Relaxed structures from a DFT study of a free-standing 0.45 nm thick (100) film of NiSi2 (Fm-3m); 3 atomic layers, both faces Si-terminated

They can include metastable forms, forms that only their symmetry keeps from distorting, and reference structures, such as a clean host or a free molecule. Many lattices were held, and may come from another functional.

A film (1 Ni and 4 Si atoms), relaxed in PBEsol:
5
Lattice="3.8064 0 0 0 3.8064 0 0 0 17.7" pbc="T T F"
Si 1.903 0 7.491
Si 0 1.903 7.491
Ni 0 0 8.85
Si 1.903 0 10.209
Si 0 1.903 10.209

A film (1 Ni and 4 Si atoms), relaxed in r2SCAN:
5
Lattice="3.8064 0 0 0 3.8064 0 0 0 17.7" pbc="T T F"
Si 1.903 0 7.495
Si 0 1.903 7.495
Ni 0 0 8.85
Si 1.903 0 10.205
Si 0 1.903 10.205
